Relaxed structures from a DFT study of an O vacancy near the interface of amorphous SiO2 on amorphous InGaZnO4

They can include metastable forms and reference structures, such as a clean host or a free molecule. Learned potentials proposed many of the starting structures, and made any amorphous part.

A periodic cell (Ga20In20O149Si35Zn20, charge +1, net moment 1 μB), relaxed in HSE06:
244
Lattice="11 0 0 0 11 0 0 0 26.3236" pbc="T T T"
O 4.142 2.829 0.012
O 6.362 4.445 0.027
O 7.638 9.979 0.137
Si 9.323 10.068 0.065
O 9.781 0.545 0.324
O 6.682 1.86 0.408
O 1.518 7.579 0.56
Ga 6.261 0.114 0.724
Zn 8.818 2.083 0.657
Zn 0.318 5.944 0.723
O 2.331 10.587 0.804
In 5.381 6.003 1
O 9.351 5.994 1.101
O 6.698 7.542 1.062
O 9.966 9.064 1.196
In 8.597 7.647 1.946
Ga 0.841 8.746 1.998
In 1.873 1.156 2.157
O 8.909 3.168 2.24
O 0.817 4.775 2.267
O 5.938 10.741 2.463
O 4.316 5.404 2.629
Zn 4.458 9.448 2.784
Ga 10.511 3.612 2.946
Zn 2.589 4.371 2.947
O 2.594 8.512 2.922
O 10.81 7.524 3.131
O 0.671 10.325 3.114
O 5.889 2.839 3.16
O 3.413 0.017 3.439
O 0.389 2.086 3.445
Zn 7.737 2.467 3.55
O 3.063 2.652 3.616
O 8.042 8.568 3.718
Ga 5.506 4.505 3.816
Zn 3.526 7.067 3.864
Zn 7.268 10.314 3.884
O 6.933 5.644 3.978
In 4.939 1.255 4.081
Zn 0.493 5.973 4.128
Ga 2.117 9.955 4.227
O 8.463 0.806 4.289
O 5.024 8.219 4.299
O 10.174 4.512 4.584
O 2.376 5.701 4.582
In 10.548 0.639 4.678
In 9.814 8.252 4.832
Zn 6.734 7.412 4.92
Ga 2.463 2.192 5.296
O 6.036 10.899 5.291
O 1.652 0.556 5.48
O 4.705 4.596 5.473
In 8.247 4.941 5.487
O 7.183 3.13 5.574
O 2.542 9.011 5.724
O 10.552 9.851 5.773
O 8.558 6.958 5.888
O 4.181 1.906 5.999
O 0.166 6.984 6.027
Zn 4.953 9.329 6.018
Ga 3.055 4.979 6.249
In 7.865 1.269 6.415
O 10.025 1.839 6.363
O 1.773 3.554 6.378
Zn 10.765 3.631 6.381
Ga 1.715 7.688 6.671
Ga 5.529 3.513 6.777
O 6.185 7.963 6.963
O 9.384 4.784 7.322
O 2.868 6.437 7.308
In 1.938 10.542 7.337
O 8.115 10.501 7.438
Ga 9.93 6.623 7.475
O 6.066 1.846 7.649
O 6.567 4.91 7.631
O 4.148 10.153 7.61
Ga 4.448 0.965 7.729
Zn 9.979 9.877 7.65
O 3.924 3.967 7.921
Ga 7.482 8.85 7.921
O 2.685 1.301 8.241
O 9.189 8.139 8.251
O 1.491 8.669 8.251
Zn 10.29 1.685 8.428
Zn 5.673 6.615 8.393
O 0.25 0.013 8.517
O 8.414 2.24 8.478
Ga 2.317 3.071 8.463
Ga 7.888 4.036 8.649
O 0.33 6.177 8.725
O 0.484 3.273 8.793
Ga 6.732 1.51 9.445
In 2.242 6.96 9.413
O 4.29 7.627 9.445
O 6.806 9.128 9.624
O 4.966 0.706 9.705
Ga 10.716 4.728 9.653
In 4.704 9.6 9.78
O 6.55 3.336 9.941
Zn 4.754 4.089 9.865
O 8.89 4.932 9.93
Zn 0.838 9.67 10.069
O 3.056 3.042 10.258
O 6.255 6.151 10.418
O 3.426 5.574 10.569
O 2.791 10.132 10.753
O 7.598 0.739 10.851
O 10.232 10.377 10.908
In 3.063 1.137 10.996
In 8.279 9.724 10.956
O 1.334 7.999 11.085
Ga 7.885 5.855 11.238
O 0.472 5.016 11.314
Ga 4.738 6.73 11.309
O 9.715 2.522 11.452
Zn 2.288 4.29 11.527
O 8.938 7.283 11.698
Ga 10.528 0.922 11.912
In 7.702 2.638 11.867
O 1.226 1.618 12.003
O 4.729 8.512 11.991
O 5.668 2.519 12.335
In 0.091 6.933 12.373
Zn 10.515 3.871 12.614
O 7.564 4.634 12.577
In 2.664 8.934 12.717
O 7.558 9.506 12.876
O 4.535 5.721 13.037
O 3.556 1.144 13.051
O 2.169 6.883 13.359
O 9.89 0.063 13.477
Si 5.069 1.542 13.513
O 2.422 4.191 13.451
Ga 5.733 9.201 13.488
O 5.889 0.146 13.629
Zn 8.487 7.903 13.559
O 10.255 5.515 13.69
O 10.38 8.407 13.729
O 1.343 10.155 13.725
Zn 7.863 0.186 13.937
In 5.91 4.222 13.878
Si 3.09 5.644 13.867
In 1.877 2.082 14.014
O 8.194 2.105 14.032
O 10.825 2.714 14.134
Si 10.828 9.896 14.169
O 6.585 7.726 14.344
O 4.061 9.232 14.446
O 5.064 2.537 14.754
Si 9.444 2.577 14.978
Si 9.726 5.47 15.216
O 3.407 5.678 15.444
O 8.612 6.662 15.371
O 9.046 4.046 15.533
O 6.334 5.285 15.503
Si 6.961 6.721 15.572
O 10.429 10.062 15.748
O 2.008 1.986 15.991
Si 4.052 9.682 16.018
O 9.739 1.6 16.226
O 10.942 5.695 16.228
O 5.407 10.538 16.235
O 7.922 10.825 16.306
O 2.764 10.526 16.448
Si 9.527 0.057 16.635
O 4.382 3.744 16.973
Si 3.571 5.113 16.956
O 6.62 7.396 16.988
O 4.183 8.419 16.988
Si 6.541 0.195 17.146
Si 2.45 0.974 17.131
O 6.293 1.78 17.301
O 2.075 4.877 17.542
Si 0.593 5.503 17.677
Si 4.952 2.537 17.848
Si 5.223 7.496 17.798
O 4.411 6.113 17.919
O 3.776 1.435 17.959
O 1.295 0.787 18.249
O 9.845 10.831 18.188
O 0.692 7.013 18.271
O 10.655 4.571 18.632
O 6.629 10.539 18.616
Si 10.944 0.623 19.089
O 5.724 8.126 19.208
O 5.37 3.145 19.29
O 10.264 2.048 19.436
O 2.753 8.283 19.495
Si 1.443 7.345 19.647
Si 5.983 9.632 19.773
Si 10.54 3.56 19.89
O 1.956 5.921 20.193
O 4.501 10.131 20.223
O 0.225 10.793 20.438
Si 4.969 3.877 20.647
O 0.449 8.143 20.645
O 0.911 3.559 20.722
O 5.263 5.473 20.661
Si 3.498 8.988 20.757
O 3.392 3.747 20.931
O 9.412 4.027 20.977
Si 2.05 4.604 21.095
O 6.881 9.671 21.102
Si 0.747 9.579 21.354
O 4.311 7.853 21.597
O 2.341 9.676 21.649
O 5.775 3.181 21.846
Si 5.187 6.53 21.879
O 6.731 6.825 22.237
Si 9.214 3.802 22.562
O 1.921 5.202 22.592
Si 6.93 10.238 22.627
O 6.3 0.733 22.694
O 8.123 2.655 22.848
O 0.009 9.61 22.773
Si 6.548 2.299 22.922
O 9.083 7.808 22.956
O 8.511 10.401 22.957
O 8.624 5.193 23.249
O 4.49 5.816 23.173
Si 7.958 6.704 23.242
O 10.594 3.439 23.348
Si 9.581 9.292 23.409
Si 3.054 5.305 23.716
O 6.233 9.252 23.678
O 3.259 3.773 24.224
O 5.982 2.721 24.385
O 2.533 6.369 24.822
O 7.474 6.781 24.81
O 3.016 0.974 24.947
Si 10.899 3.675 24.937
O 9.73 9.34 25.008
O 2.801 9.143 25.058
Si 2.866 2.579 25.243
O 10.937 5.241 25.295
O 1.251 2.877 25.497
In 6.213 8.501 25.537
O 9.433 3.298 25.627
In 8.545 5.202 25.751
Si 2.739 7.67 25.768
Si 3.222 10.56 25.794
Si 5.752 2.968 25.948
O 4.853 10.358 26.113
O 4.288 7.457 26.315

A periodic cell (Ga40In40O299Si70Zn40, charge +2), relaxed in HSE06:
489
Lattice="11 11 0 -11 11 0 0 0 26.3236" pbc="T T T"
O -6.855 13.753 0.034
O -4.694 15.433 0.018
Si -1.653 10.053 0.056
Si 9.313 10.057 0.132
O -3.338 9.894 0.171
O 7.623 9.994 0.166
O -1.256 11.548 0.314
O -4.315 12.839 0.394
O 6.814 12.913 0.427
O 1.579 7.595 0.529
O 9.793 11.502 0.5
O 4.746 14.78 0.487
O 1.465 18.54 0.541
Zn -2.186 13.121 0.557
Zn 0.291 16.825 0.577
Zn -2.103 2.111 0.691
Zn 0.445 5.95 0.739
O -8.582 11.09 0.678
Ga -4.681 11.083 0.712
Ga 6.284 11.199 0.727
In -5.634 5.78 0.837
O 2.235 10.566 0.847
O 2.209 13.619 0.784
In 5.344 6.004 0.976
O -1.649 16.957 1.037
O -1.485 6.108 1.064
O -4.452 7.476 1.097
O 6.713 7.494 1.052
O -0.997 9.064 1.192
O -1.056 19.984 1.21
In -2.492 7.664 1.809
Ga 0.9 8.747 1.963
In -2.404 18.558 1.976
Ga 0.795 19.598 2.014
Zn 2.872 14.976 2.082
O 0.908 4.708 2.234
In 1.915 12.078 2.221
O -2.025 14.198 2.151
O 0.932 15.781 2.205
O -2.078 3.239 2.26
In -9.087 12.025 2.345
O -4.983 10.722 2.463
O 6.002 10.759 2.472
O 4.367 5.358 2.632
O 4.267 16.398 2.633
O -8.343 8.447 2.838
Zn -6.402 9.35 2.769
Zn 4.555 9.415 2.772
Ga -0.448 3.615 2.91
O 2.697 8.491 2.891
Ga -0.396 14.608 2.853
Zn 2.66 4.36 2.984
O -0.015 7.511 3.135
O 0.727 10.287 3.126
O 0.76 21.232 3.059
O 0.32 1.973 3.227
O -5.067 13.794 3.152
O 5.911 13.819 3.193
O -0.165 18.424 3.152
O 0.366 13.004 3.274
O -7.501 10.917 3.416
O 3.477 10.969 3.416
O -8.017 13.541 3.511
Zn -3.185 13.461 3.462
Zn 7.767 13.475 3.542
O 3.046 13.579 3.495
O -2.899 8.533 3.644
O 8.097 8.536 3.718
Zn 3.613 17.963 3.743
Ga -5.399 15.476 3.799
Ga 5.48 15.498 3.781
Zn 3.578 7.056 3.881
Zn -3.623 10.285 3.871
Zn 7.352 10.291 3.868
O -3.979 16.616 3.915
O -4.059 5.594 3.98
In -5.955 12.16 4.048
Zn 0.709 16.863 3.996
Zn 0.567 5.953 4.142
In 5.007 12.2 4.07
Ga -8.796 9.806 4.173
Ga 2.185 9.899 4.205
O -5.917 8.179 4.291
O 5.088 8.189 4.308
O -2.482 11.821 4.251
O 8.507 11.809 4.267
O -0.709 15.476 4.519
O -0.73 4.474 4.571
O 2.451 5.668 4.58
In -0.419 0.608 4.654
In -1.115 8.223 4.75
In -0.394 11.636 4.653
Zn -4.204 7.375 4.882
Zn 6.786 7.377 4.926
O 2.373 17.111 4.936
In -1.138 19.152 4.862
Ga 2.536 13.216 5.228
O -4.864 10.843 5.282
O 6.113 10.861 5.289
Ga -8.46 13.131 5.296
In -2.691 4.911 5.436
O -9.321 11.518 5.383
O 1.701 11.572 5.427
O -6.239 15.552 5.44
In -2.626 15.922 5.42
O 4.708 15.551 5.455
O -3.744 14.145 5.552
O 7.242 14.107 5.585
O -8.402 8.986 5.724
O 2.569 8.99 5.72
O -0.448 9.84 5.729
O -0.434 20.821 5.715
O -2.379 6.935 5.816
O -6.743 12.851 5.907
O -2.47 17.925 5.884
O 0.218 6.971 6.016
Zn -5.98 9.277 6.007
Zn 5.03 9.313 6.029
O 4.229 12.879 5.952
O 0.147 17.972 6.11
O -0.915 1.819 6.326
O 1.832 3.522 6.307
Ga 3.122 4.944 6.259
O -0.921 12.845 6.324
O 1.833 14.563 6.306
Ga 3.121 15.98 6.303
Zn -0.177 3.611 6.403
In 7.912 12.237 6.4
In -3.081 12.263 6.382
Zn -0.158 14.637 6.372
Ga 1.843 18.512 6.54
Ga 1.759 7.664 6.684
Ga 5.588 14.491 6.749
Ga -5.38 14.521 6.758
O -4.756 7.933 6.961
O 6.213 7.954 6.992
O -1.581 4.774 7.29
O 2.918 6.411 7.305
In -9.017 10.456 7.273
In 1.972 10.537 7.294
O -1.568 15.766 7.306
Ga -1.034 6.609 7.44
O -2.847 10.508 7.443
O 8.183 10.478 7.434
O 2.972 17.383 7.452
O -4.408 4.891 7.627
Zn -0.986 9.853 7.61
O -6.78 10.128 7.585
O 4.182 10.143 7.592
O -4.894 12.843 7.608
O 6.106 12.814 7.629
Ga -0.998 17.596 7.553
Zn -0.953 20.812 7.611
Ga -6.502 11.941 7.684
Ga 4.481 11.955 7.711
O -4.408 15.903 7.659
Ga -3.48 8.848 7.913
Ga 7.523 8.84 7.925
O -7.043 14.925 7.881
O 3.978 14.901 7.917
O -8.282 12.275 8.097
O -1.775 8.12 8.213
O 2.719 12.282 8.209
O 1.534 19.6 8.179
O 1.549 8.66 8.251
O -1.784 19.113 8.269
Zn -0.671 1.633 8.395
Ga 2.357 3.02 8.441
Zn -5.305 6.606 8.392
Zn 5.726 6.616 8.423
Zn -0.668 12.663 8.387
O 8.462 13.221 8.45
O -10.692 10.974 8.469
O 0.284 10.99 8.474
O -2.544 13.229 8.452
Ga 2.372 14.042 8.483
Ga -3.073 4.018 8.626
Ga -3.057 15.029 8.629
O 0.521 3.256 8.731
O 0.372 6.16 8.702
O 0.534 14.248 8.767
O 0.364 17.138 8.795
In 2.281 6.935 9.418
Ga -4.224 12.502 9.417
Ga 6.769 12.487 9.427
In 2.285 17.971 9.413
O -6.65 7.636 9.486
O 4.318 7.612 9.466
Ga -0.239 4.707 9.629
O -4.144 9.133 9.618
O 6.836 9.124 9.622
O -6 11.713 9.667
O 4.998 11.693 9.694
Ga -0.231 15.671 9.691
In -6.247 9.608 9.767
In 4.732 9.589 9.77
Zn -6.208 15.062 9.838
O -2.065 4.91 9.909
O -4.41 14.319 9.929
O 6.599 14.311 9.925
Zn 4.805 15.085 9.86
O -2.064 15.903 9.931
Zn 0.892 20.646 10.02
Zn 0.889 9.658 10.054
O -7.915 13.998 10.227
O 3.103 14.021 10.266
O -4.702 6.132 10.412
O -4.699 17.155 10.428
O 3.486 5.532 10.561
O 3.485 16.563 10.57
O -8.158 10.129 10.744
O 2.831 10.12 10.762
O -3.368 11.739 10.837
O 7.643 11.719 10.83
In 8.331 9.705 10.938
O -0.717 10.377 10.887
O 10.285 10.366 10.873
In -2.676 9.73 10.95
In -7.879 12.12 11.035
In 3.125 12.122 11.022
O 1.376 7.976 11.082
O 1.381 19.001 11.091
Ga -3.069 5.836 11.221
Ga -3.066 16.842 11.234
O 0.523 4.987 11.289
Ga -6.213 6.733 11.309
Ga 4.776 6.709 11.323
O 0.528 15.975 11.341
O -1.239 2.498 11.432
Zn 2.338 4.258 11.52
O -1.243 13.512 11.454
Zn 2.359 15.288 11.537
O -2.025 7.27 11.682
O -2.01 18.266 11.69
In 7.741 13.62 11.843
Ga -0.422 0.9 11.893
Ga -0.421 11.912 11.907
In -3.264 13.634 11.857
O 1.274 1.608 12.011
O -6.229 8.51 12.023
O 4.755 8.486 12.014
O 1.277 12.603 12.008
O -5.292 13.505 12.35
O 5.708 13.498 12.321
In 0.123 6.911 12.36
In 0.142 17.914 12.366
Zn -0.443 3.845 12.594
O -3.392 4.614 12.561
Zn -0.443 14.849 12.634
O -3.403 15.626 12.573
In -8.291 8.918 12.732
In 2.7 8.911 12.735
O -3.408 9.514 12.864
O 7.593 9.475 12.852
O 4.594 16.718 13.045
O 4.566 5.709 13.059
O -7.399 12.137 13.083
O 3.607 12.138 13.075
O 2.458 4.172 13.448
O 2.197 6.86 13.372
O 2.219 17.867 13.361
Zn -2.481 7.901 13.541
Ga -5.228 9.202 13.516
Ga 5.766 9.182 13.501
O -1.073 11.049 13.463
O 9.936 11.037 13.452
Si -5.887 12.544 13.544
Si 5.128 12.533 13.517
O 2.488 15.181 13.462
O 5.933 11.123 13.618
Zn -2.469 18.885 13.553
O -0.742 5.493 13.652
O -0.589 8.389 13.709
O -9.614 10.138 13.743
O 1.374 10.132 13.735
O -5.066 11.147 13.669
O -0.716 16.504 13.679
O -0.575 19.387 13.724
Si 3.118 5.623 13.888
Zn -3.09 11.199 13.92
Zn 7.907 11.156 13.886
In -5.042 15.226 13.892
In 5.976 15.222 13.885
Si 3.15 16.637 13.875
In 1.907 2.074 14.03
O -2.757 13.122 14.049
In 1.928 13.081 14.016
O 8.233 13.063 13.998
O -0.144 2.701 14.131
O -0.124 13.691 14.146
Si -0.147 9.876 14.162
Si -0.136 20.877 14.168
O -4.341 7.746 14.37
O 6.639 7.728 14.371
O -6.9 9.216 14.484
O 4.098 9.22 14.474
O 5.157 13.529 14.757
O -5.893 13.551 14.775
Si -1.534 2.548 14.958
Si -1.5 13.571 15
Si -1.255 5.426 15.184
Si -1.199 16.483 15.221
O -2.333 6.641 15.397
O -2.334 17.655 15.383
O -1.973 4.017 15.482
O -4.633 5.306 15.509
O 3.422 5.646 15.471
O -4.614 16.285 15.52
O 3.464 16.675 15.454
Si -3.983 6.73 15.598
O -1.84 15.048 15.579
Si -3.981 17.718 15.595
O -0.573 10.026 15.735
O -0.569 21.047 15.738
Si 4.091 9.697 16.04
O -8.933 12.993 16.004
O 2.09 13 15.987
Si -6.919 9.674 16.056
O -1.241 1.581 16.213
O 0.004 5.554 16.162
O 5.422 10.596 16.228
O -1.227 12.56 16.224
O 0.051 16.793 16.175
O -5.57 10.536 16.265
O -3.059 10.798 16.372
O 7.936 10.815 16.361
O -8.211 10.521 16.478
O 2.789 10.52 16.477
Si -1.451 11.021 16.648
Si 9.544 11.043 16.645
Si 3.593 5.129 17.004
O -4.335 7.414 17.009
O 6.69 7.392 17.016
O -6.784 8.425 17.049
O 4.268 8.452 17.031
O -6.615 14.746 17.038
O 4.427 14.735 16.991
Si 3.635 16.115 16.966
Si 2.493 11.986 17.138
Si -4.443 11.179 17.195
Si 6.552 11.21 17.176
Si -8.512 11.978 17.151
O -4.677 12.771 17.322
O 6.335 12.798 17.359
O 2.101 4.975 17.631
O 2.137 15.913 17.561
Si 0.66 16.555 17.64
Si 0.567 5.486 17.658
Si -5.728 7.494 17.834
Si 5.296 7.503 17.828
O 4.474 6.125 17.939
Si -6.012 13.529 17.881
Si 4.982 13.542 17.895
O 4.485 17.098 17.933
O -7.187 12.424 17.989
O 3.814 12.429 17.983
O 0.51 7.033 18.159
O -1.087 10.791 18.191
O 9.892 10.819 18.191
O 1.311 11.848 18.232
O -9.684 11.828 18.257
O 0.758 18.016 18.334
O -0.335 15.609 18.498
O -0.353 4.53 18.61
O 6.571 10.541 18.643
O -4.412 10.532 18.674
Si -0.056 11.714 19.049
Si -0.03 0.633 19.096
O -0.833 13.115 19.244
O -5.241 8.091 19.262
O 5.778 8.113 19.256
O -5.556 14.111 19.328
O 2.579 8.228 19.415
O 5.359 14.15 19.351
O -0.75 2.037 19.454
Si 1.156 7.465 19.559
O 2.787 19.183 19.634
Si -0.567 14.613 19.74
Si -5.013 9.595 19.838
Si 5.911 9.648 19.804
Si 1.432 18.31 19.759
Si -0.472 3.551 19.897
O 4.373 10.048 20.151
O 1.409 6.082 20.329
O -6.491 10.043 20.346
O 3.308 4.178 20.416
O 0.181 8.433 20.404
O -10.722 10.817 20.445
O 1.843 16.901 20.415
O 0.242 11.058 20.487
Si -6.122 14.913 20.586
O 0.902 3.55 20.734
Si 3.36 8.906 20.667
O 0.736 14.547 20.677
Si 4.851 14.836 20.7
O -1.796 15.136 20.671
O 0.42 19.172 20.685
O -5.489 16.397 20.765
O 5.09 16.44 20.775
Si -7.501 8.914 20.896
O 3.261 14.637 20.861
O -1.597 4.036 20.987
Si 1.936 4.737 21
O -4.093 9.648 21.155
O 6.738 9.82 21.166
Si 1.928 15.482 21.158
Si 0.637 9.722 21.284
Si 0.743 20.604 21.39
O 4.154 7.728 21.465
O 2.228 9.601 21.588
O -8.672 9.651 21.733
Si 5.203 6.563 21.842
O -6.749 7.786 21.802
O -5.877 14.028 21.917
O 5.627 14.179 21.94
Si -5.95 6.408 22.063
O 6.657 7.142 22.203
Si -2.135 14.919 22.229
O -4.397 6.671 22.425
O -3.311 13.842 22.398
Si -1.777 3.864 22.582
O 2.043 5.145 22.551
O -0.097 9.706 22.704
Si -4.15 10.255 22.67
Si 6.862 10.339 22.703
O -4.861 11.713 22.667
O 1.83 15.831 22.731
O -2.036 7.928 22.848
Si -4.767 13.303 22.822
O -0.029 20.697 22.789
O 6.278 11.837 22.858
O 8.045 13.82 22.916
O 8.459 10.456 22.985
Si 6.479 13.413 23.047
O -0.82 14.457 23.041
O -2.598 16.304 22.965
O -1.93 18.884 22.982
O -2.593 10.506 23.073
O 4.574 5.856 23.175
Si -3.117 17.826 23.169
O -0.389 3.445 23.334
O -2.25 5.306 23.278
Si -3.057 6.766 23.28
O 4.321 16.62 23.312
Si -1.496 9.372 23.391
Si -1.449 20.371 23.435
Si 3.129 5.357 23.694
O -4.843 9.258 23.713
O 6.16 9.36 23.758
Si 2.86 16.192 23.905
O 3.346 3.873 24.306
O -5.062 13.704 24.37
O 5.93 13.865 24.506
Si -0.509 14.569 24.622
O 2.565 6.479 24.718
O -7.794 11.999 24.722
O 2.307 17.503 24.7
O 2.91 14.853 24.837
O -3.577 17.811 24.753
Si 0.015 3.612 24.917
O -3.385 6.915 24.866
O -1.249 9.345 24.983
O 0.666 13.523 24.985
O -1.277 20.417 25.032
O 2.822 9.226 25.074
O 2.931 12.072 25.114
O -8.252 9.231 25.194
Si -8.037 13.562 25.166
O -0.27 16.07 25.184
O 0.116 5.185 25.291
O -1.982 14.266 25.343
O 1.352 2.773 25.435
In -4.835 8.435 25.549
Si 2.218 13.515 25.484
In 6.219 8.532 25.571
O -1.382 3.249 25.669
In -2.164 5.27 25.671
Si 2.772 7.73 25.72
Si -7.702 10.684 25.735
In -2.588 16.227 25.724
Si 2.687 18.686 25.742
Si 3.183 10.629 25.866
Si -5.256 13.936 25.939
O -6.122 10.344 26.143
Si 6.071 14.231 26.069
O -6.763 7.339 26.194
O 4.804 10.452 26.225
O -3.999 4.557 26.294
O 4.313 7.49 26.283
